Relaxed surfaces of NaBa3PdO6 (R-3c)

Miller indices refer to the conventional cell with roughly a = 10.1 Å, c = 12.0 Å. A slab's termination, or an adsorbate's site, needn't be the most stable one. Unless it was free, the lattice is the bulk crystal's, which may come from another functional.

A (10-11) slab (12 Ba, 4 Na, 24 O and 4 Pd atoms, net moment 3.9 μB), relaxed in r2SCAN with the first 15 atoms held:
44
Lattice="7.0532 0 0 -0.1732 7.051 0 0 0 29.0418" pbc="T T F"
Ba 1.33 3.96 12.553
O 4.812 0.024 12.746
O 0.193 1.553 12.959
Pd 6.533 6.696 13.323
O 5.994 4.787 13.687
O 1.375 6.317 13.9
Ba 4.857 2.381 14.093
O 2.467 3.494 14.949
Na 1.33 1.363 15.085
Ba 3.753 5.881 15.085
O 6.282 0.174 15.222
Ba 0.226 4.864 16.078
O 3.432 1.197 16.271
O 4.902 3.668 16.484
Pd 3.007 3.082 16.848
O 2.515 3.804 7.99
Na 1.483 1.647 8.127
Ba 4.039 6.029 8.214
O 6.701 0.026 8.312
Ba 0.4 4.937 9.102
O 3.529 1.306 9.208
O 5.08 3.918 9.396
Pd 3.191 3.269 9.764
O 1.276 2.693 10.181
O 2.789 5.185 10.354
Ba 5.936 1.489 10.498
O -0.091 6.146 11.426
Ba 2.412 0.469 11.57
O 3.744 2.854 11.649
Na 4.857 4.98 11.584
O 1.104 2.498 17.248
O 2.56 4.977 17.45
Ba 5.805 1.331 17.537
O 6.761 5.954 18.389
Ba 2.317 0.287 18.628
Na 4.604 4.81 18.567
O 3.565 2.669 18.826
Ba 1.181 3.754 19.568
O 4.552 6.962 19.761
O -0.023 1.335 20.079
Pd 6.372 6.391 20.228
O 5.841 4.507 20.521
O 1.105 6.047 20.797
Ba 4.871 2.285 20.944

A (21-34) slab (30 Ba, 10 Na, 60 O and 10 Pd atoms, net moment 9.6 μB), relaxed in r2SCAN:
110
Lattice="7.0532 0 0 0.3465 22.4651 0 0 0 27.9968" pbc="T T F"
O 6.411 19.279 8.117
O 0.361 22.015 8.586
Ba 0.798 17.371 8.969
Ba 1.489 13.565 9.117
O 1.413 8.719 9.275
O 2.94 15.997 9.288
Na 1.608 3.45 9.544
O 2.538 11.187 9.485
Ba 4.136 18.647 9.461
O 1.802 19.713 9.494
Pd 6.943 20.439 9.594
O 3.562 2.497 9.717
Na 4.966 14.857 9.735
Ba 2.652 22.342 9.712
Pd 3.128 9.287 9.816
O 5.02 21.121 9.8
O 3.653 7.366 10.069
O 6.218 12.916 10.091
O 4.899 9.845 10.167
Ba 4.61 5.079 10.267
Ba 5.721 1.141 10.392
O 7.087 15.493 10.561
O 6.5 18.85 10.755
Ba 0.264 10.631 10.891
O 1.088 2.017 11.168
Ba 1.266 6.994 11.235
O 0.432 21.448 11.248
O 2.413 4.558 11.363
Ba 3.946 11.961 11.617
O 1.578 13.208 11.586
Pd 3.011 2.58 11.698
O 2.683 9.382 11.681
Pd 6.714 13.859 11.795
Na 1.534 19.442 11.846
Na 4.879 8.191 11.88
O 3.553 0.653 11.973
O 4.802 14.5 11.985
Ba 2.438 15.79 11.99
O 3.624 18.286 12.008
O 4.901 3.177 12.143
O 5.961 6.137 12.281
Ba 5.043 20.704 12.456
Ba 5.954 17.032 12.618
O 6.947 8.775 12.86
O 6.33 12.228 12.924
Ba 0.202 3.897 13.178
Ba 1.157 0.261 13.341
O 7.263 14.822 13.482
O 1.286 17.837 13.555
O 2.546 2.679 13.689
O 2.64 20.308 13.74
Ba 3.757 5.173 13.781
O 1.394 6.476 13.79
Na 4.653 1.54 13.994
Pd 6.533 7.141 13.998
Na 1.361 12.742 14.003
Pd 3.18 18.373 13.998
O 4.62 7.806 14.207
Ba 2.257 9.108 14.216
O 3.468 11.602 14.308
O 3.72 16.439 14.257
O 5.074 18.909 14.441
O 6.15 21.925 14.515
Ba 4.857 14.02 14.656
Ba 5.812 10.384 14.819
O 6.737 2.053 15.073
O 6.12 5.507 15.137
Ba 0.406 19.715 15.379
Ba 1.318 16.043 15.541
O 7.106 8.144 15.716
O 1.113 11.105 15.854
O 2.46 13.629 16.024
O 2.736 18.46 15.989
Ba 3.922 20.957 16.007
O 1.558 22.246 16.011
Na 1.134 6.09 16.117
Pd 6.353 0.422 16.202
Na 4.826 17.304 16.151
O 3.331 4.899 16.316
Pd 3.003 11.701 16.299
O 4.435 1.073 16.411
Ba 2.068 2.32 16.38
O 3.601 9.724 16.634
O 5.929 15.298 16.749
Ba 4.748 7.287 16.762
O 4.926 12.264 16.829
Ba 5.75 3.651 17.106
O 6.913 17.896 17.242
O 6.326 21.254 17.436
Ba 0.293 13.141 17.604
Ba 1.404 9.202 17.73
O 1.115 4.437 17.83
O 6.849 1.365 17.905
O 2.361 6.915 17.928
Pd 2.886 4.994 18.181
O 1.341 15.626 18.197
O 2.452 11.784 18.28
Ba 3.709 14.405 18.285
Na 1.394 21.889 18.262
Pd 6.47 16.308 18.402
O 3.475 3.095 18.511
Na 4.406 10.832 18.453
O 4.559 17.034 18.503
Ba 2.224 18.1 18.536
O 4.601 5.563 18.722
O 3.42 20.75 18.709
Ba 4.525 0.717 18.88
Ba 5.563 19.376 19.028
O 5.999 14.732 19.41
O 7.002 17.468 19.88

A (22-43) slab (30 Ba, 10 Na, 60 O and 10 Pd atoms, net moment 7.7 μB), relaxed in r2SCAN with the first 44 atoms held:
110
Lattice="9.8514 0 0 4.6777 16.7046 0 0 0 26.2761" pbc="T T F"
Pd 4.43 1.372 11.256
Na 11.632 12.756 11.789
O 4.1 12.088 11.949
Ba 8.441 14.819 11.923
O 2.687 0.667 11.986
O 5.358 9.148 12.16
O 9.313 12.203 12.197
O 12.981 14.726 12.18
Ba 1.905 3.404 12.254
Pd 4.306 7.436 12.321
O 2.563 8.448 12.252
Ba 9.898 9.405 12.254
O 9.149 2.669 12.446
Ba 8.565 5.467 12.388
O 6.048 6.424 12.391
Ba 6.706 11.468 12.388
O 5.482 0.146 12.463
O 3.253 5.723 12.482
Ba 0.17 0.053 12.719
O 4.512 2.784 12.693
O 5.924 14.205 12.657
Na 6.83 2.116 12.854
Pd 4.182 13.5 13.386
Na 6.706 8.179 13.919
O 9.025 7.511 14.079
Ba 3.515 10.242 14.053
O 12.29 12.795 14.116
O 10.284 4.572 14.291
O 4.388 7.626 14.327
O 8.055 10.149 14.31
O 7.489 3.871 14.382
Ba 4.972 4.828 14.384
Ba 11.508 15.532 14.384
Ba 3.639 0.89 14.519
O 1.123 1.847 14.521
Pd 9.231 2.859 14.451
Ba 11.632 6.891 14.519
O 8.179 1.147 14.612
O 5.234 12.274 14.593
O 8.901 14.797 14.576
O 10.85 9.628 14.787
Ba 9.774 12.181 14.849
O 4.264 14.912 14.823
Na 6.582 14.243 14.984
O 3.997 10.825 7.749
O 7.76 0.836 8.144
O 0.579 1.679 8.141
Ba 5.349 1.651 8.104
O 4.373 3.941 8.096
Ba 1.871 3.951 8.125
O 9.263 11.929 8.056
Ba 11.822 12.731 8.142
O 8.274 7.404 8.156
O 10.97 6.668 8.35
Ba 8.346 14.581 8.255
O 6.038 15.626 8.277
Pd 14.179 16.63 8.275
Ba 9.935 9.231 8.39
O 13.139 14.901 8.366
Na 7.029 11.384 8.525
O 4.624 11.766 8.507
Pd 9.311 6.136 9.178
Na 2.07 0.688 9.672
O 9 16.619 9.744
Ba 8.627 2.698 9.861
O 7.658 5.282 9.878
O 3.355 2.627 9.99
O 7.497 13.055 10.039
O 10.319 13.759 9.975
O 11.058 10.98 10.125
Pd 9.273 12.017 10.123
O 9.599 0.075 10.189
O 10.395 4.727 10.203
Ba 6.774 7.911 10.192
O 8.18 10.257 10.18
Ba 4.987 14.005 10.171
O 4.253 7.316 10.324
Ba 11.619 16.019 10.343
Ba 3.566 9.933 10.412
O 6.177 2.081 10.491
Ba 5.083 4.653 10.55
Na 2.01 6.674 10.624
O 9.552 7.416 10.607
Pd 9.096 8.907 15.518
Na 1.589 3.713 16.064
Ba 8.486 5.749 16.237
O 7.277 8.236 16.22
Ba 0.187 0.208 16.421
O 3.315 5.446 16.405
O 9.289 3.005 16.495
Ba 6.659 10.94 16.463
Ba 13.303 13.038 16.541
O 7.933 13.213 16.526
Pd 8.96 14.863 16.51
O 7.298 16.025 16.542
Ba 6.888 2.335 16.605
O 3.454 2.663 16.591
O 10.197 7.657 16.592
O 10.72 13.92 16.645
O 3.998 10.139 16.726
O 10.042 16.654 16.757
Ba 4.854 7.68 16.852
O 9.192 10.255 16.886
Na 11.467 9.588 17.035
O 6.007 5.19 17.076
Pd 4.405 4.166 17.431
O 13.594 15.355 17.892
Na 11.44 15.464 18.067
Ba 3.658 0.939 18.335
O 5.222 2.853 18.6
